Relaxed structures from a DFT study of an O vacancy in amorphous InGaZnO4 (cooled at 3 K/ps)

They can include metastable forms and reference structures, such as a clean host or a free molecule. Learned potentials proposed many of the starting structures, and made any amorphous part.

A periodic cell (Ga24In24O95Zn24, charge +2), relaxed in r2SCAN:
167
Lattice="12.7998 0 0 0 12.7998 0 0 0 12.7998" pbc="T T T"
In 1.584 2.525 0.072
O 6.958 11.378 0.104
O 4.108 6.534 0.249
O 1.596 11.801 0.257
In 3.453 12.614 0.428
O 6.441 8.747 0.453
O 9.557 10.437 0.611
O 11.485 12.305 0.73
O 4.341 3.529 0.767
O 1.782 4.735 0.841
O 11.129 7.677 0.996
Ga 3.445 8.164 0.95
O 12.668 1.928 1.135
O 1.625 8.097 1.06
O 4.482 10.845 1.218
O 5.207 0.613 1.309
O 8.998 4.503 1.325
Ga 3.596 5.119 1.283
Ga 0.239 11.563 1.446
O 12.548 9.809 1.475
Ga 7.184 4.582 1.613
Zn 9.383 12.265 1.613
O 2.652 1.527 1.68
O 11.691 4.757 1.692
Ga 6.131 11.779 1.793
O 6.484 6.238 1.854
In 10.108 6.17 1.92
O 9.607 1.315 2.031
Ga 4.566 2.181 2.021
In 10.867 2.916 2.206
Ga 0.586 5.069 2.288
In 10.519 9.304 2.28
Zn 6.739 8.357 2.44
O 6.54 3.091 2.455
O 4.298 8.258 2.599
O 7.534 12.672 2.649
O 8.838 7.959 2.682
Ga 0.76 8.625 2.664
In 0.965 1.42 2.973
O 3.587 5.23 3.094
O 6.335 10.368 3.112
O 0.613 6.679 3.156
O 9.971 11.135 3.229
O 0.29 12.179 3.197
O 0.955 3.641 3.394
In 4.092 10.182 3.446
In 8.175 1.783 3.526
O 4.208 2.472 3.812
O 11.952 8.794 3.812
O 3.093 11.967 3.786
O 9.492 3.433 3.877
O 1.939 9.471 3.853
O 11.816 1.761 3.951
O 10.49 6.191 4.135
In 4.624 6.711 4.099
In 8.018 11.289 4.148
Zn 5.828 3.643 4.221
Zn 2.725 3.778 4.169
In 11.114 12.604 4.261
Ga 12.059 7.077 4.411
O 6.467 7.684 4.44
Zn 8.537 7.439 4.516
Zn 3.798 0.726 4.581
O 9.069 0.22 4.996
O 1.696 1.573 5.014
In 1.415 11.42 5.05
O 6.978 2.413 5.122
Zn 0.078 2.858 5.194
O 5.409 5.113 5.357
O 8.188 9.672 5.428
In 9.908 4.585 5.476
Zn 1.825 8.383 5.521
O 4.603 10.021 5.6
O 5.419 12.786 5.653
O 3.363 7.255 5.763
O 0.323 7.077 5.909
O 12.168 11.759 5.875
O 2.185 4.251 6.013
O 12.063 4.353 6.139
O 8.589 6.288 6.115
In 6.278 8.946 6.128
Ga 5.936 1.605 6.386
Ga 0.853 5.419 6.444
Zn 4.107 4.291 6.59
O 1.292 9.905 6.598
Ga 4.418 11.553 6.624
O 2.757 12.338 6.626
Zn 6.711 5.812 6.664
Zn 8.682 0.564 6.822
O 4.301 2.391 6.765
In 2.351 1.563 7.051
O 10.425 8.931 7.143
Zn 12.165 9.834 7.054
Ga 8.967 9.98 7.108
O 9.627 3.997 7.525
Zn 9.78 7.141 7.542
Ga 3.891 7.249 7.512
O 5.741 7.419 7.501
Zn 11.961 12.709 7.585
O 7.222 1.512 7.674
O 8.535 11.621 7.736
O 0.39 1.341 7.782
O 7.441 9.309 7.991
O 3.825 5.461 8.12
O 10.161 0.963 8.151
Zn 11.603 4.721 8.153
O 6.418 4.714 8.283
O 0.727 5.515 8.308
O 4.943 11.053 8.334
Zn 1.857 9.843 8.531
Zn 8.245 4.777 8.745
O 11.342 11.244 8.721
Ga 9.914 2.633 8.777
O 11.034 6.41 8.834
O 3.082 8.257 8.805
O 0.078 9.023 8.86
O 2.353 2.731 9.008
Zn 6.798 10.964 8.986
Zn 2.227 4.713 9.094
O 8.526 6.686 9.058
O 4.611 0.814 9.326
Zn 12.791 7.157 9.364
O 11.478 3.283 9.508
Ga 5.06 5.093 9.526
In 6.885 7.922 9.483
In 6.684 1.836 9.591
In 9.541 12.194 9.551
In 0.404 2.128 9.697
Ga 4.008 11.892 9.708
O 2.263 11.349 9.759
O 8.496 3.096 9.932
Ga 11.473 9.73 9.884
O 7.397 12.524 10.06
Ga 3.666 2.125 10.155
O 5.096 3.348 10.234
O 5.489 6.682 10.483
Ga 9.83 6.841 10.516
O 3.169 5.339 10.655
In 3.299 7.463 10.742
O 6.474 9.699 10.674
O 9.664 10.32 10.652
O 11.183 8.085 10.851
O 1.087 7.195 11.145
Zn 0.995 11.796 11.175
O 0.207 0.861 11.296
O 0.698 3.711 11.302
O 10.243 0.078 11.401
Zn 11.626 4.118 11.446
O 10.129 5.275 11.413
O 8.212 7.5 11.492
O 12.331 10.417 11.473
O 4.756 11.811 11.463
O 6.675 1.68 11.735
Ga 6.513 12.668 11.697
O 3.052 1.52 11.751
Zn 1.529 5.428 11.802
In 8.84 3.733 12.021
O 3.779 8.987 12.084
In 8.175 9.524 12.085
Ga 10.713 11.207 12.127
Zn 5.559 3.175 12.173
Ga 5.304 10.061 12.313
O 10.613 2.726 12.449
Ga 11.513 1.097 12.467
O 6.922 4.571 12.451
In 6.347 6.727 12.54
In 12.65 8.382 12.502

A periodic cell (Ga24In24O95Zn24, charge +2), relaxed in HSE06:
167
Lattice="12.7998 0 0 0 12.7998 0 0 0 12.7998" pbc="T T T"
In 1.553 2.497 0.061
O 6.945 11.377 0.096
O 4.11 6.522 0.268
O 1.592 11.822 0.264
O 6.447 8.747 0.444
In 3.454 12.603 0.423
O 9.553 10.431 0.604
O 11.474 12.308 0.727
O 4.374 3.53 0.788
O 1.793 4.718 0.848
O 11.141 7.677 0.998
Ga 3.445 8.148 0.958
O 12.657 1.924 1.141
O 1.626 8.117 1.057
O 4.481 10.846 1.211
O 5.182 0.604 1.33
O 9.015 4.538 1.322
Ga 3.603 5.107 1.294
Ga 0.229 11.569 1.445
O 12.545 9.816 1.469
Ga 7.205 4.594 1.611
Zn 9.396 12.284 1.62
O 2.631 1.524 1.674
O 11.69 4.737 1.717
O 6.513 6.253 1.823
Ga 6.133 11.781 1.786
In 10.133 6.174 1.925
O 9.596 1.344 2.025
Ga 4.513 2.163 2.015
In 10.874 2.909 2.247
Ga 0.59 5.055 2.282
In 10.519 9.306 2.269
Zn 6.747 8.352 2.434
O 6.586 3.118 2.47
O 4.287 8.261 2.612
O 7.541 12.672 2.64
O 8.857 7.962 2.689
Ga 0.755 8.628 2.656
In 0.96 1.416 2.978
O 3.593 5.241 3.1
O 0.606 6.672 3.132
O 6.331 10.381 3.105
O 9.981 11.141 3.223
O 0.292 12.186 3.192
O 0.957 3.631 3.389
In 4.098 10.183 3.445
In 8.17 1.792 3.522
O 4.203 2.466 3.8
O 11.946 8.778 3.787
O 3.089 11.947 3.804
O 9.506 3.416 3.908
O 1.927 9.468 3.851
O 11.822 1.748 3.955
O 10.496 6.177 4.133
In 4.612 6.716 4.115
In 8.027 11.295 4.127
Zn 5.827 3.63 4.215
Zn 2.724 3.781 4.168
In 11.114 12.6 4.271
Ga 12.062 7.068 4.389
O 6.463 7.675 4.442
Zn 8.533 7.409 4.504
Zn 3.785 0.721 4.59
O 9.072 0.211 4.995
O 1.703 1.591 5.019
In 1.411 11.401 5.045
O 6.965 2.388 5.118
Zn 0.086 2.872 5.179
O 5.401 5.107 5.352
O 8.155 9.712 5.431
In 9.914 4.583 5.483
Zn 1.817 8.379 5.516
O 4.619 10.026 5.594
O 5.395 12.794 5.665
O 3.375 7.277 5.772
O 0.322 7.067 5.884
O 12.178 11.773 5.867
O 2.184 4.28 6.001
O 12.061 4.353 6.139
O 8.596 6.271 6.11
In 6.276 8.946 6.117
Ga 5.922 1.605 6.391
Ga 0.843 5.421 6.448
Zn 4.097 4.29 6.59
O 1.279 9.903 6.595
Ga 4.409 11.549 6.619
O 2.749 12.331 6.618
Zn 6.701 5.812 6.658
Zn 8.67 0.56 6.827
O 4.282 2.386 6.761
In 2.348 1.543 7.054
O 10.403 8.94 7.115
Zn 12.153 9.827 7.065
Ga 8.948 9.986 7.1
O 9.636 3.994 7.53
Zn 9.775 7.153 7.544
Ga 3.901 7.252 7.517
O 5.744 7.431 7.493
Zn 11.958 12.707 7.586
O 7.202 1.514 7.681
O 8.54 11.619 7.749
O 0.416 1.311 7.816
O 7.43 9.307 7.984
O 3.839 5.466 8.122
O 10.15 0.963 8.161
Zn 11.603 4.726 8.159
O 6.43 4.736 8.291
O 0.73 5.519 8.306
O 4.933 11.07 8.332
Zn 1.851 9.839 8.532
Zn 8.256 4.781 8.75
O 11.338 11.239 8.724
Ga 9.915 2.634 8.785
O 11.032 6.416 8.829
O 3.089 8.255 8.81
O 0.07 9.025 8.864
O 2.356 2.731 9.018
Zn 6.791 10.962 8.981
Zn 2.238 4.716 9.084
O 8.529 6.7 9.065
O 4.604 0.817 9.347
Zn 12.784 7.16 9.379
O 11.494 3.27 9.492
Ga 5.072 5.101 9.527
In 6.889 7.926 9.481
In 6.689 1.832 9.598
In 9.545 12.186 9.552
In 0.417 2.13 9.703
Ga 4 11.896 9.707
O 2.26 11.349 9.764
O 8.5 3.096 9.94
Ga 11.476 9.736 9.896
O 7.401 12.517 10.056
Ga 3.671 2.134 10.168
O 5.095 3.358 10.237
O 5.503 6.686 10.486
Ga 9.831 6.852 10.517
O 3.171 5.368 10.644
In 3.292 7.472 10.738
O 6.483 9.693 10.674
O 9.667 10.32 10.655
O 11.187 8.089 10.852
O 1.086 7.194 11.162
Zn 0.991 11.8 11.183
O 0.205 0.878 11.302
O 0.706 3.711 11.306
O 10.252 0.065 11.391
Zn 11.627 4.099 11.424
O 10.141 5.279 11.39
O 8.218 7.508 11.495
O 12.328 10.417 11.482
O 4.748 11.795 11.458
O 6.636 1.652 11.716
Ga 6.499 12.646 11.675
O 3.049 1.53 11.761
Zn 1.555 5.422 11.811
In 8.861 3.766 12.027
O 3.794 8.962 12.091
In 8.174 9.525 12.08
Ga 10.707 11.202 12.129
Zn 5.579 3.179 12.178
Ga 5.306 10.053 12.32
O 10.605 2.721 12.414
Ga 11.499 1.099 12.463
O 6.945 4.566 12.452
In 6.353 6.732 12.535
In 12.651 8.38 12.505

A periodic cell (Ga24In24O95Zn24, charge +2), relaxed in r2SCAN:
167
Lattice="12.7998 0 0 0 12.7998 0 0 0 12.7998" pbc="T T T"
In 1.579 2.428 0.021
O 6.995 11.34 0.066
O 6.572 8.602 0.338
O 1.687 11.757 0.339
O 3.987 6.402 0.381
O 11.072 7.906 0.546
O 9.574 10.432 0.563
O 11.565 12.264 0.696
O 1.798 4.632 0.918
O 4.687 3.588 1.036
In 10.093 6.221 0.984
Ga 3.433 8.074 1.028
O 12.549 2.013 1.121
O 1.62 8.031 1.145
O 8.962 4.472 1.167
O 4.623 10.759 1.282
In 3.336 12.476 1.35
O 11.672 4.888 1.411
O 5.26 0.544 1.479
Ga 3.587 4.959 1.47
O 12.573 9.781 1.49
Ga 0.272 11.533 1.476
Zn 9.505 12.216 1.616
O 2.439 1.538 1.727
In 10.718 3.056 1.806
Ga 6.291 11.732 1.775
O 6.407 6.156 1.887
Ga 5.313 2.256 2.128
Ga 7.453 4.695 2.2
Ga 0.504 5.068 2.249
In 10.505 9.216 2.199
O 9.988 1.17 2.289
Zn 6.771 8.304 2.343
O 7.063 2.88 2.392
O 8.967 7.681 2.372
O 4.371 8.183 2.626
O 7.702 12.65 2.616
Ga 0.712 8.592 2.715
In 0.846 1.541 3.098
O 0.353 6.664 3.131
O 6.517 10.29 3.056
O 10.044 11.043 3.209
O 0.387 12.16 3.206
O 3.419 5.214 3.265
O 0.659 3.722 3.494
In 4.27 10.102 3.46
O 3.283 11.969 3.517
In 8.457 1.697 3.632
O 4.68 2.563 3.821
O 11.886 8.781 3.801
O 1.976 9.472 3.804
O 10.099 3.314 3.943
O 7.778 5.06 3.985
In 4.676 6.637 4.138
In 8.116 11.251 4.141
Zn 2.628 3.681 4.244
Zn 8.397 6.969 4.155
In 11.187 12.465 4.296
Zn 3.96 0.8 4.425
Zn 6.151 3.777 4.448
O 6.527 7.704 4.403
Ga 11.922 7.089 4.512
O 12.18 1.418 4.593
O 2.257 1.772 4.742
Zn 11.932 3.243 4.875
O 10.256 6.503 4.971
In 1.522 11.38 4.961
O 9.154 0.134 5.059
O 7.333 2.491 5.26
In 9.248 4.499 5.417
O 5.349 5.143 5.55
Zn 1.87 8.359 5.459
O 8.266 9.768 5.52
O 5.53 0.043 5.553
O 4.738 10.096 5.551
O 3.388 7.252 5.746
O 0.38 7.119 5.885
O 12.251 11.573 5.896
In 6.41 8.98 6.096
O 2.159 4.242 6.151
O 12.008 4.544 6.243
Ga 6.024 1.644 6.338
O 2.823 12.421 6.392
Ga 0.812 5.43 6.465
O 1.503 9.916 6.536
O 8.307 6.083 6.563
Ga 4.497 11.646 6.56
Zn 4.037 4.262 6.671
In 2.289 1.691 6.848
O 4.398 2.396 6.821
Zn 8.704 0.49 6.875
Zn 6.441 5.978 6.877
Zn 9.894 7.145 6.933
Zn 12.308 9.809 6.928
O 10.566 8.909 7.191
Ga 9.087 9.944 7.19
O 9.576 3.737 7.358
Ga 3.818 7.307 7.514
O 5.606 7.687 7.521
Zn 12.027 12.668 7.538
O 7.227 1.431 7.688
O 8.517 11.551 7.823
O 0.503 1.22 7.855
O 7.632 9.131 8.035
Zn 11.459 4.788 8.103
O 10.212 0.896 8.164
O 3.978 5.528 8.174
O 5 11.133 8.277
O 0.613 5.646 8.387
Zn 8.478 4.938 8.466
Zn 1.964 9.972 8.458
Ga 9.909 2.57 8.746
O 10.111 6.129 8.737
O 0.211 9.117 8.742
O 11.343 11.255 8.702
O 2.937 8.225 8.82
O 2.319 2.874 8.862
O 6.77 5.644 8.853
Zn 2.247 4.846 9.038
Zn 6.845 10.914 8.994
O 4.612 0.858 9.371
Zn 0.34 7.311 9.372
O 11.44 3.338 9.486
In 6.845 7.836 9.459
In 6.708 1.795 9.605
In 9.578 12.171 9.579
In 0.43 2.217 9.665
Ga 5.116 5.234 9.735
Ga 4.086 11.928 9.723
O 8.497 3.094 9.849
Ga 11.582 9.744 9.779
O 2.337 11.383 9.759
O 5.219 3.403 9.926
Ga 3.686 2.306 9.954
O 7.45 12.518 10.113
Ga 10.032 6.86 10.461
O 11.506 7.935 10.494
O 3.218 5.354 10.636
O 5.35 6.904 10.646
O 6.499 9.682 10.631
O 9.811 10.252 10.657
In 3.307 7.542 10.77
O 8.405 7.58 10.934
O 1.232 7.188 11.224
Zn 1.166 11.818 11.244
O 0.628 3.756 11.315
O 10.393 0.039 11.372
O 0.382 0.952 11.359
O 12.452 10.388 11.424
O 4.827 11.75 11.427
Zn 11.548 4.082 11.473
O 10.127 5.404 11.638
O 3.342 2.266 11.724
Ga 6.467 12.678 11.71
O 6.632 1.714 11.766
In 8.58 3.716 11.896
Zn 1.666 5.347 11.863
O 6.731 4.65 11.987
In 8.216 9.492 11.963
Zn 5.298 3.153 12.072
Ga 10.807 11.147 12.11
O 3.804 8.959 12.214
Ga 5.333 10.06 12.292
O 10.443 2.677 12.391
Ga 11.565 1.088 12.455
In 0.058 8.475 12.457
In 6.112 6.538 12.645

A periodic cell (Ga24In24O95Zn24, charge +2), relaxed in HSE06:
167
Lattice="12.7998 0 0 0 12.7998 0 0 0 12.7998" pbc="T T T"
In 1.566 2.425 0.023
O 6.981 11.341 0.072
O 6.576 8.596 0.325
O 4 6.402 0.396
O 1.681 11.773 0.357
O 11.105 7.894 0.541
O 9.573 10.42 0.556
O 11.555 12.269 0.704
O 1.8 4.639 0.922
O 4.677 3.585 1.038
In 10.118 6.224 1
Ga 3.445 8.076 1.028
O 12.534 2.018 1.113
O 1.638 8.062 1.146
O 8.967 4.483 1.157
O 4.612 10.764 1.285
O 11.663 4.88 1.442
In 3.323 12.471 1.379
O 5.235 0.545 1.531
Ga 3.587 4.959 1.474
O 12.579 9.785 1.489
Ga 0.262 11.537 1.482
Zn 9.5 12.227 1.614
O 2.407 1.524 1.725
In 10.702 3.061 1.791
Ga 6.277 11.737 1.778
O 6.444 6.169 1.867
Ga 5.288 2.266 2.148
O 9.886 1.228 2.2
Ga 7.471 4.705 2.202
In 10.521 9.214 2.179
Ga 0.506 5.058 2.253
Zn 6.681 8.303 2.338
O 7.024 2.913 2.445
O 9.036 7.655 2.365
O 4.384 8.189 2.631
O 7.691 12.637 2.63
Ga 0.718 8.597 2.712
In 0.832 1.53 3.096
O 0.351 6.664 3.112
O 6.501 10.292 3.057
O 10.05 11.043 3.2
O 0.389 12.142 3.218
O 3.432 5.223 3.263
O 0.672 3.712 3.489
In 4.269 10.106 3.464
O 3.275 11.954 3.527
In 8.452 1.694 3.636
O 4.629 2.572 3.828
O 11.889 8.776 3.781
O 1.977 9.464 3.811
O 10.083 3.315 3.944
O 7.801 5.064 3.986
Zn 8.399 6.969 4.116
In 8.123 11.243 4.122
Zn 2.633 3.66 4.243
In 4.66 6.636 4.163
In 11.193 12.42 4.325
Zn 3.936 0.798 4.438
Zn 6.16 3.76 4.441
O 6.516 7.694 4.404
O 12.115 1.411 4.507
Ga 11.928 7.091 4.493
O 2.215 1.747 4.763
Zn 11.927 3.233 4.853
O 10.273 6.505 4.976
In 1.525 11.365 4.965
O 9.16 0.12 5.052
O 7.304 2.444 5.252
In 9.279 4.525 5.41
O 5.359 5.133 5.543
Zn 1.862 8.354 5.468
O 8.233 9.791 5.521
O 4.74 10.094 5.547
O 5.499 0.042 5.563
O 3.397 7.264 5.759
O 0.382 7.098 5.862
O 12.266 11.59 5.915
O 2.171 4.256 6.14
In 6.399 8.977 6.084
O 12.019 4.519 6.242
Ga 6.007 1.628 6.35
O 2.813 12.403 6.396
Ga 0.811 5.419 6.458
O 1.492 9.913 6.538
O 8.324 6.077 6.567
Ga 4.487 11.636 6.56
Zn 4.043 4.257 6.667
O 4.38 2.383 6.821
Zn 8.698 0.487 6.878
In 2.296 1.668 6.858
Zn 6.454 5.984 6.864
Zn 9.913 7.149 6.929
Zn 12.299 9.826 6.954
O 10.548 8.929 7.17
Ga 9.062 9.943 7.184
O 9.576 3.732 7.349
Ga 3.833 7.304 7.521
O 5.616 7.685 7.509
Zn 12.031 12.682 7.566
O 7.21 1.427 7.698
O 8.534 11.549 7.834
O 0.523 1.224 7.873
O 7.61 9.136 8.026
Zn 11.471 4.776 8.1
O 10.201 0.899 8.175
O 3.994 5.527 8.17
O 4.995 11.147 8.277
Zn 8.491 4.957 8.442
O 0.625 5.655 8.376
Zn 1.966 9.966 8.466
Ga 9.905 2.576 8.744
O 10.132 6.131 8.733
O 11.359 11.262 8.726
O 6.78 5.655 8.849
O 2.958 8.224 8.826
O 0.21 9.123 8.751
O 2.323 2.874 8.874
Zn 2.259 4.847 9.025
Zn 6.845 10.917 8.993
O 4.608 0.865 9.394
Zn 0.346 7.315 9.383
O 11.45 3.326 9.473
In 6.853 7.839 9.458
In 6.712 1.796 9.614
In 9.589 12.167 9.584
In 0.443 2.223 9.674
Ga 5.129 5.239 9.724
Ga 4.083 11.934 9.722
Ga 11.592 9.751 9.799
O 2.339 11.388 9.764
O 8.502 3.092 9.857
O 5.224 3.412 9.936
Ga 3.691 2.317 9.968
O 7.464 12.516 10.111
Ga 10.043 6.867 10.454
O 11.512 7.94 10.488
O 3.221 5.377 10.625
O 5.362 6.901 10.643
O 6.519 9.678 10.633
O 9.818 10.256 10.663
In 3.318 7.543 10.768
O 8.421 7.594 10.91
O 1.246 7.203 11.233
O 0.632 3.761 11.317
Zn 1.17 11.824 11.257
O 10.398 0.032 11.374
O 0.373 0.963 11.358
O 12.453 10.384 11.443
O 4.838 11.726 11.409
Zn 11.548 4.074 11.455
O 10.139 5.419 11.636
O 3.318 2.285 11.727
Ga 6.466 12.658 11.69
O 6.599 1.686 11.751
In 8.606 3.763 11.88
Zn 1.68 5.346 11.86
O 6.748 4.651 11.999
In 8.222 9.486 11.956
Zn 5.309 3.149 12.08
Ga 10.806 11.147 12.117
O 3.826 8.943 12.211
Ga 5.344 10.056 12.291
O 10.442 2.689 12.37
Ga 11.555 1.094 12.454
In 0.074 8.479 12.463
In 6.111 6.532 12.641

A periodic cell (Ga24In24O95Zn24), relaxed in r2SCAN:
167
Lattice="12.7998 0 0 0 12.7998 0 0 0 12.7998" pbc="T T T"
In 1.51 2.451 0.106
O 6.996 11.401 0.128
O 4.191 6.435 0.332
O 1.637 11.674 0.282
O 6.384 8.747 0.448
O 9.619 10.342 0.6
In 3.44 12.69 0.599
O 11.556 12.216 0.725
O 4.592 3.494 0.888
O 1.905 4.626 0.859
In 10.411 6.345 0.951
Ga 3.52 8.063 0.97
O 1.684 8.047 1.051
O 12.539 1.936 1.183
O 11.89 4.825 1.242
O 4.493 10.886 1.218
O 9.168 4.556 1.259
O 5.292 0.617 1.44
Ga 3.696 5.005 1.375
O 12.485 9.611 1.357
Ga 0.264 11.416 1.464
Zn 9.551 12.23 1.631
O 2.464 1.445 1.698
O 6.702 6.285 1.822
Ga 6.191 11.78 1.832
In 10.78 3.111 1.867
O 9.81 1.294 2.066
Ga 5.319 2.321 2.116
Ga 0.635 5.009 2.231
Ga 7.668 4.813 2.298
In 10.441 9.081 2.269
O 7.035 3.025 2.433
Zn 6.612 8.39 2.458
O 4.328 8.202 2.625
O 7.741 12.516 2.634
Ga 0.759 8.524 2.657
In 0.93 1.351 3.098
O 0.489 6.626 3.066
O 8.534 8.7 3.072
O 6.227 10.407 3.146
O 3.468 5.195 3.173
O 10.18 11.04 3.155
O 0.345 11.997 3.206
O 0.745 3.634 3.441
In 4.1 10.136 3.474
In 8.461 1.604 3.633
O 4.616 2.57 3.785
O 11.955 8.738 3.757
O 1.943 9.383 3.83
O 3.142 11.917 3.793
In 8.194 10.867 3.916
O 10.122 3.237 3.996
O 7.832 5.114 4.104
Zn 2.721 3.572 4.186
In 4.579 6.639 4.19
O 10.326 6.343 4.252
Zn 3.97 0.763 4.351
Zn 6.249 3.763 4.436
Ga 11.973 7.011 4.407
Zn 8.366 7.197 4.379
In 11.199 12.371 4.371
O 12.198 1.334 4.506
O 6.337 7.728 4.524
O 2.257 1.672 4.771
Zn 12.01 3.146 4.828
O 9.197 0.058 5.024
In 1.503 11.339 5.079
O 7.228 2.298 5.187
In 9.535 4.73 5.372
O 5.369 5.119 5.489
Zn 1.806 8.311 5.507
O 5.376 0.022 5.642
O 8.092 9.85 5.648
O 4.533 10.035 5.662
O 0.352 7.013 5.83
O 3.327 7.198 5.817
O 12.248 11.557 5.992
O 2.203 4.151 6.073
O 11.973 4.515 6.142
In 6.254 9.014 6.194
O 8.509 6.483 6.321
Ga 5.972 1.597 6.381
Ga 0.856 5.334 6.4
O 1.387 9.82 6.626
Ga 4.358 11.619 6.621
Zn 4.101 4.27 6.66
Zn 6.666 5.922 6.721
O 2.667 12.352 6.684
Zn 8.694 0.517 6.8
In 2.327 1.673 6.882
O 4.379 2.397 6.873
Zn 12.227 9.824 7.075
Ga 8.959 10.029 7.245
O 10.448 9.025 7.422
O 9.572 4.058 7.471
Zn 9.754 7.207 7.622
Ga 3.87 7.258 7.55
O 5.702 7.505 7.58
Zn 12.03 12.726 7.579
O 7.235 1.466 7.701
O 0.442 1.358 7.78
O 8.553 11.671 7.872
O 10.2 0.997 8.132
Zn 11.533 4.808 8.073
O 7.443 9.345 8.11
O 3.836 5.484 8.179
O 6.422 4.769 8.323
O 0.738 5.529 8.283
O 4.95 11.12 8.333
Zn 1.904 9.879 8.548
Ga 9.921 2.681 8.691
Zn 8.24 4.82 8.768
O 3.063 8.264 8.844
O 11.424 11.367 8.836
O 11.048 6.468 8.941
O 0.106 9.032 8.896
O 2.362 2.753 9.032
Zn 6.799 11.027 9.035
Zn 2.234 4.722 9.101
O 8.54 6.703 9.195
Zn 0.082 7.146 9.306
O 4.653 0.836 9.413
O 11.468 3.364 9.478
In 6.875 7.948 9.527
In 6.687 1.85 9.611
Ga 5.086 5.099 9.58
In 9.59 12.275 9.604
In 0.404 2.177 9.674
Ga 4.042 11.922 9.748
O 2.304 11.354 9.801
O 8.537 3.109 9.895
Ga 11.465 9.758 9.853
O 7.418 12.562 10.134
Ga 3.653 2.134 10.195
O 5.092 3.342 10.242
O 5.479 6.728 10.51
Ga 9.889 6.916 10.562
O 9.7 10.326 10.639
O 3.203 5.314 10.685
In 3.379 7.437 10.742
O 6.445 9.726 10.711
O 11.26 8.144 11.018
O 1.178 7.157 11.113
Zn 1.057 11.89 11.198
O 0.205 0.918 11.324
O 0.7 3.71 11.322
Zn 11.635 4.12 11.446
O 12.412 10.477 11.415
O 10.229 0.051 11.503
O 4.773 11.842 11.511
O 10.218 5.415 11.636
O 8.327 7.567 11.61
O 3.038 1.514 11.793
O 6.725 1.738 11.789
Ga 6.515 12.719 11.756
Zn 1.611 5.379 11.851
In 8.774 3.746 11.987
O 6.988 4.722 11.985
O 3.756 8.949 12.123
In 8.13 9.591 12.111
Ga 10.749 11.143 12.13
Zn 5.664 3.334 12.155
In 0.192 8.583 12.316
Ga 5.254 10.086 12.348
O 10.555 2.717 12.38
Ga 11.503 1.066 12.516
In 6.465 6.678 12.574
